Relaxed structures: amorphous Si36Mg25Y24La15 oxide

A learned potential made each cell by melting and quenching, and set its density. DFT then relaxed only the atoms.

A cell of the glass (La5Mg8O48Si11Y7), relaxed in r2SCAN:
79
Lattice="10.1823 0 0 0 10.1823 0 0 0 10.1823" pbc="T T T"
O 5.778 3.909 0.039
La 2.496 2.587 0.163
O 7.873 7.969 0.334
Y 5.894 1.458 0.376
O 5.455 6.642 0.424
Si 9.414 7.448 0.454
Mg 3.892 8.082 0.513
O 8.021 1.741 0.935
Si 5.759 5.153 1.118
O 1.78 4.583 1.268
O 2.345 7.287 1.444
O 7.314 5.297 1.643
O 4.442 1.996 1.764
Mg 6.538 7.664 1.814
O 1.266 9.781 1.935
O 9.929 7.512 2.008
Si 1.24 8.204 2.234
O 4.684 8.557 2.393
O 1.448 2.363 2.546
O 4.835 5.081 2.468
Si 1.306 3.995 2.715
O 9.887 4.17 2.985
Mg 2.188 0.699 3.243
La 9.188 1.749 3.279
O 7.313 7.515 3.597
Y 3.394 6.55 3.725
O 8.956 9.571 3.675
O 6.376 9.967 3.723
La 5.07 3.035 3.829
Y 8.212 5.393 3.795
O 1.618 7.941 3.819
Si 4.819 9.399 3.804
O 2.265 4.506 3.928
O 7.367 2.915 4.144
O 3.922 0.537 4.186
Si 7.578 8.98 4.222
O 0.931 0.502 4.727
O 4.6 8.246 4.907
O 9.564 6.309 5.336
Y 0.131 8.655 5.325
O 6.818 5.257 5.448
O 3.236 6.138 5.83
O 9.455 2.076 5.876
O 7.857 9.073 5.857
O 4.412 3.21 6.112
Si 0.649 1.25 6.17
Mg 7.507 2.349 6.168
O 6.115 0.83 6.346
Mg 4.022 1.239 6.287
Y 2.378 4.235 6.404
O 1.994 2.055 6.517
Si 9.811 6.195 6.941
Si 6.967 5.21 7.019
Y 4.292 7.549 7.033
Si 6.949 9.832 7.092
O 0.414 10.168 7.187
O 0.433 7.562 7.252
O 3.602 9.767 7.363
O 0.521 4.996 7.536
O 7.136 3.684 7.622
O 8.258 6.096 7.646
O 6.196 8.553 7.726
O 5.707 5.83 7.85
O 7.805 0.416 8.237
Mg 4.925 3.771 8.206
Mg 1.535 8.859 8.327
O 3.026 4.324 8.676
O 4.418 1.751 8.781
Si 3.773 0.213 8.853
O 2.996 7.55 8.883
Mg 6.73 7.229 9.027
O 2.256 0.308 9.435
Y 1.75 5.891 9.582
La 9.605 0.467 9.663
O 0.18 2.611 9.717
O 0.219 8.408 9.792
La 8.573 3.929 9.906
O 4.78 9.7 9.932
O 9.679 5.948 10.1

A cell of the glass (La4Mg8O48Si11Y8), relaxed in r2SCAN:
79
Lattice="10.1649 0 0 0 10.1649 0 0 0 10.1649" pbc="T T T"
O 3.362 5.258 0.128
Si 6.227 8.088 0.057
O 9.26 2.105 0.295
O 9.204 6.618 0.321
O 6.711 1.413 0.472
La 5.515 4.129 1.139
Mg 7.854 10.099 1.392
O 7.945 4.43 1.482
O 9.533 9.023 1.477
O 3.855 2.48 1.59
Mg 9.839 3.439 1.663
Si 9.481 7.393 1.711
O 6.325 8.43 1.702
Y 1.712 9.355 1.849
O 3.534 7.984 2.032
O 1.626 3.875 2.101
O 4.615 0.138 2.316
Y 2.63 5.871 2.262
O 0.85 7.189 2.28
Si 2.554 2.62 2.532
O 1.626 1.275 2.588
Si 4.875 8.721 2.559
O 4.634 5.453 2.835
O 8.614 6.934 3.04
O 7.638 0.459 3.322
O 6.094 3.41 3.531
O 9.615 3.554 3.67
Y 7.767 4.748 3.665
Y 5.573 1.419 3.99
O 3.149 2.697 4.077
O 5.337 8.43 4.09
O 1.69 9.207 4.115
Mg 7.272 7.91 4.218
O 2.241 5.829 4.615
Y 0.527 7.5 4.62
Si 8.329 0.296 4.799
Y 1.937 0.991 4.963
La 4.428 4.781 5.022
O 8.824 8.937 5.006
O 9.653 1.29 5.062
Si 9.549 2.973 5.176
O 6.96 6.206 5.219
O 4.18 0.447 5.519
O 7.141 0.791 5.796
O 8.154 3.508 5.75
Mg 4.638 8.735 5.987
O 0.647 3.264 6.139
O 5.145 2.747 6.224
Mg 1.453 5.088 6.371
O 0.294 6.629 6.573
O 6.54 8.358 6.695
Si 4.275 1.496 6.833
Si 6.654 6.718 6.763
Mg 6.998 2.623 7.049
O 5.088 6.299 6.968
O 2.69 1.684 7.087
O 3.279 8.677 7.464
O 0.779 9.66 7.719
O 2.846 4.982 7.771
Mg 6.903 9.964 7.774
O 7.739 6.244 7.855
O 5.209 0.811 7.971
O 8.118 1.339 8.275
La 0.568 1.814 8.359
La 9.608 7.689 8.35
Si 2.137 9.182 8.512
Y 3.882 6.856 8.784
O 7.261 3.567 9.086
O 4.173 3.043 9.217
Si 2.938 4.091 9.163
O 1.783 7.835 9.377
O 1.473 3.488 9.453
O 7.474 8.887 9.538
O 2.377 0.181 9.678
Si 7.823 2.16 9.687
O 4.85 8.765 9.731
Mg 7.789 5.392 9.755
O 6.061 6.478 10.03
Y 4.457 0.964 10.139

A cell of the glass (La5Mg8O48Si11Y7), relaxed in r2SCAN:
79
Lattice="10.1823 0 0 0 10.1823 0 0 0 10.1823" pbc="T T T"
O 5.216 4.097 0.244
O 9.217 8.856 0.218
O 3.067 0.307 0.314
O 6.175 1.703 0.458
O 9.458 1.814 0.52
O 6.165 8.961 0.547
Y 3.556 2.368 0.574
Si 6.641 3.258 0.598
Y 1.181 9.1 1.053
Mg 4.505 9.566 1.32
O 3.38 7.971 1.365
Mg 7.918 8.009 1.518
O 1.46 2.82 1.588
Si 0.151 1.926 1.897
O 3.095 5.509 1.907
O 6.974 3.82 2.077
O 0.613 7.374 2.133
Mg 5.098 4.57 2.221
O 0.398 0.427 2.463
O 7.647 9.757 2.526
O 4.175 2.835 2.627
Mg 1.575 4.513 2.554
Si 3.698 6.921 2.572
O 5.258 6.432 2.774
O 8.301 6.738 2.903
O 9.522 2.579 3.187
Mg 8.492 4.317 3.184
O 4.914 9.812 3.209
Si 9.885 6.792 3.32
O 0.079 5.224 3.506
Mg 8.851 0.675 3.707
Si 6.471 9.778 3.678
O 3.131 7.44 3.991
Si 3.556 2.72 4.122
O 2.335 3.845 4.196
Mg 6.642 6.526 4.188
O 6.914 0.893 4.561
O 2.817 1.357 4.582
O 6.719 8.458 4.602
O 10.076 7.716 4.667
Mg 3.428 9.581 4.66
O 7.692 4.968 4.816
O 4.63 3.285 5.192
Y 0.792 2.601 5.347
O 9.627 0.829 5.453
La 3.238 5.631 5.688
O 5.364 6.371 5.896
O 1.919 9.163 5.867
Si 0.74 8.085 6.004
Si 8.072 4.678 6.34
La 5.91 1.8 6.426
O 9.438 3.796 6.487
O 4.588 9.802 6.458
Y 6.026 8.212 6.617
O 1.251 6.769 6.778
O 2.026 3.59 6.858
Si 9.613 0.413 7.007
O 6.861 3.792 7.016
O 9.803 8.915 7.023
O 8.076 6.004 7.336
O 0.752 1.175 7.625
O 8.334 0.944 7.846
O 3.982 4.864 7.946
Si 3.11 3.482 8.025
La 2.738 10.027 7.997
O 3.971 2.111 8.169
O 7.204 8.781 8.415
Y 6.181 5.167 8.564
Y 9.443 7.333 8.741
O 5.048 7.325 8.756
La 9.991 3.464 8.877
O 1.563 8.272 9.203
O 2.3 3.634 9.435
O 0.334 5.612 9.5
Si 6.346 7.933 9.515
O 7.674 3.738 9.636
La 2.555 6.241 9.67
Y 7.866 0.371 9.985
O 7.312 6.728 10.013

A cell of the glass (La5Mg7O47Si11Y7), relaxed in r2SCAN:
77
Lattice="10.1181 0 0 0 10.1181 0 0 0 10.1181" pbc="T T T"
O 9.759 0.977 0.041
Si 4.029 7.473 0.104
Y 1.555 9.849 0.226
O 9.816 4.443 0.333
Si 3.284 2.917 0.437
O 0.15 8.168 0.433
O 7.247 4.152 0.705
O 3.472 8.818 0.816
Mg 6.371 2.485 0.93
O 2.358 1.808 1.216
O 4.591 6.34 1.184
O 7.863 8.975 1.559
O 3.876 3.816 1.707
Si 9.382 8.483 1.744
O 5.416 0.954 1.808
La 10.007 2.682 1.848
O 2.076 5.781 1.798
Si 3.604 5.399 2.125
La 7.051 6.484 2.145
O 0.079 9.766 2.454
O 9.394 7.196 2.725
O 7.861 2.208 2.955
Y 6.826 0.011 3.18
Mg 1.025 6.575 3.33
La 3.631 1.908 3.542
O 6.112 8.103 3.462
O 7.565 4.828 3.586
O 4.146 5.598 3.607
O 1.009 3.726 3.672
O 1.826 8.374 3.792
Si 0.82 9.621 3.958
O 1.473 0.991 4.053
Si 7.28 3.332 4.071
O 5.669 3.106 4.308
La 4.154 7.918 4.586
O 4.866 0.231 4.693
Si 1.52 4.28 5.117
O 1.543 5.912 5.159
O 9.835 9.57 5.156
Mg 4.655 4.64 5.333
O 2.986 3.565 5.447
O 7.298 0.423 5.532
O 8.095 3.09 5.475
Y 9.989 1.738 5.813
Si 5.788 0.064 6.059
O 0.517 3.831 6.304
O 4.253 6.361 6.324
Mg 8.269 8.885 6.38
O 5.941 8.641 6.505
O 3.016 8.967 6.496
O 1.846 1.284 6.812
O 8.34 6.97 6.899
Mg 9.428 5.268 7.018
O 5.302 1.091 7.238
O 5.281 3.985 7.162
Y 2.229 6.986 7.202
Y 7.002 2.667 7.347
Si 2.263 9.99 7.476
Y 3.536 2.681 7.629
O 8.986 1.592 7.698
La 6.236 6.527 7.719
O 1.153 9.051 8.209
O 8.092 4.402 8.273
O 0.536 6.152 8.255
O 8.392 9.319 8.432
O 3.139 0.441 8.769
Mg 9.382 7.626 8.814
Si 8.627 0.695 9.015
O 3.003 6.696 9.264
O 2.478 3.743 9.434
O 5.349 7.999 9.43
O 7.164 1.33 9.519
Y 5.161 0.108 9.771
O 4.626 2.396 9.792
Si 8.338 4.835 9.838
Mg 1.399 5.468 9.908
O 8.034 6.436 9.878

A cell of the glass (La4Mg8O48Si11Y8), relaxed in r2SCAN:
79
Lattice="10.1649 0 0 0 10.1649 0 0 0 10.1649" pbc="T T T"
O 2.143 3.353 0.065
O 9.36 5.711 0.236
La 5.257 7.998 0.166
O 8.815 8.836 0.351
Y 0.823 9.375 0.406
Mg 7.549 4.771 0.495
O 5.408 3.366 0.573
O 6.973 6.67 0.552
Si 1.104 2.285 0.838
O 7.464 1.596 0.864
O 4.987 0.797 1.327
O 1.971 1.002 1.338
Si 5.973 2.027 1.372
Mg 3.559 3.777 1.537
O 2.909 5.652 1.644
O 0.988 7.377 1.657
Mg 8.165 10.141 1.679
O 0.262 3.21 1.802
O 3.426 8.304 1.807
Y 8.702 7.069 2.051
Si 2.468 7.074 2.345
Mg 3.482 0.212 2.364
O 7.729 4.757 2.402
O 9.965 10.048 2.398
O 7.152 8.882 2.81
O 6.147 2.6 2.953
O 3.202 2.715 3.246
Mg 9.683 4.19 3.244
Si 7.024 3.898 3.571
Si 0.651 0.177 3.723
O 2.155 9.823 3.822
O 9.502 6.161 3.856
O 4.829 9.982 3.874
O 2.434 6.97 3.959
Si 6.314 9.334 4.12
O 0.7 1.755 4.197
Si 1.985 2.822 4.321
O 8.294 3.227 4.334
O 1.186 4.209 4.413
O 5.953 4.633 4.525
O 9.837 9.696 4.895
O 7.015 0.349 5.044
O 6.009 8.065 5.145
Y 3.498 8.557 5.085
La 4.989 2.124 5.231
La 0.66 6.121 5.56
O 2.742 2.506 5.738
Y 8.778 1.644 5.828
Y 6.135 6.044 6.337
O 1.491 8.421 6.345
Si 0.134 9.329 6.45
O 3.709 6.832 6.607
O 4.415 10.064 6.628
O 6.841 3.338 6.726
O 0.422 0.629 7.039
O 9.039 8.493 7.016
Y 6.746 9.398 7.117
O 9.561 3.274 7.206
O 8.269 5.568 7.172
Si 8.128 3.985 7.508
O 7.849 0.953 7.682
O 4.828 4.845 7.806
O 2.059 5.019 7.808
Si 3.513 5.771 7.844
La 1.704 2.439 7.912
O 6.513 7.466 8.05
O 4.209 1.982 8.128
Mg 2.355 8.148 8.095
Si 4.192 0.359 8.209
Mg 5.615 3.258 8.657
O 2.787 9.929 8.784
Y 8.615 7.242 8.923
O 5.479 9.881 8.935
O 7.663 3.659 9.061
O 0.766 7.654 9.063
O 3.424 6.758 9.158
Mg 8.458 1.755 9.319
O 0.191 1.562 9.814
Y 1.336 5.714 10.123

A cell of the glass (La5Mg8O48Si11Y7), relaxed in r2SCAN:
79
Lattice="10.1823 0 0 0 10.1823 0 0 0 10.1823" pbc="T T T"
Mg 5.966 1.599 0.059
O 7.038 10.122 0.383
Si 2.982 0.076 0.535
O 1.175 6.951 0.737
O 1.477 0.489 0.924
O 4.276 0.94 0.986
O 9.215 4.405 1.007
Si 6.964 6.721 1.011
Y 9.093 0.015 1.113
Si 5.669 4.026 1.074
O 3.337 8.806 1.076
O 1.288 3.006 1.176
Si 9.855 2.952 1.228
O 4.134 4.541 1.218
O 5.544 7.456 1.216
O 6.731 5.184 1.562
O 6.191 2.684 1.811
O 8.115 7.324 1.977
Y 5.509 9.468 2.005
O 9.287 2.016 2.44
Mg 2.577 3.849 2.411
Mg 0.959 7.872 2.455
O 10.04 9.485 2.881
Y 9.004 5.351 2.982
O 2.685 7.231 3.139
Y 1.12 1.154 3.404
Mg 7.201 2.208 3.437
O 6.963 0.162 3.548
O 0.848 4.284 3.63
O 2.996 2.389 3.79
O 0.062 6.834 3.896
O 4.686 8.802 4.086
Si 3.124 8.338 4.229
O 3.934 4.738 4.415
Mg 1.911 5.825 4.418
O 2.126 9.598 4.412
O 8.166 3.661 4.498
La 8.648 8.424 4.58
O 7.25 6.062 4.665
O 5.472 2.351 4.814
Si 4.045 3.146 4.786
O 0.062 1.605 5.259
Mg 0.067 3.669 5.447
Y 5.87 0.186 5.468
Si 7.683 4.781 5.585
O 2.932 7.463 5.63
La 5.161 6.577 5.863
O 1.593 5.004 6.296
O 6.625 8.384 6.276
O 3.602 3.162 6.439
O 9.048 5.172 6.361
O 9.993 8.202 6.408
O 8.078 0.543 6.556
Si 9.496 1.327 6.699
O 6.577 4.467 6.743
O 3.91 10.071 6.652
Y 1.733 9.156 6.787
Mg 0.256 6.387 6.908
Si 2.763 4.393 7.252
O 9.505 2.808 7.39
O 0.417 0.53 7.625
O 3.987 5.378 7.708
Mg 5.25 3.361 7.78
Si 4.39 0.015 8.185
O 5.4 1.302 8.29
La 7.514 8.79 8.419
O 1.763 7.737 8.532
O 2.167 3.698 8.554
La 8.389 4.475 8.85
O 9.891 6.219 8.771
O 5.019 8.826 8.751
O 2.956 0.306 9.033
Y 1.194 1.937 9.153
Si 0.481 7.431 9.539
O 7.249 6.647 9.588
O 6.01 3.633 9.651
O 9.642 8.694 9.74
O 9.374 2.078 10.083
La 3.573 6.786 10.153
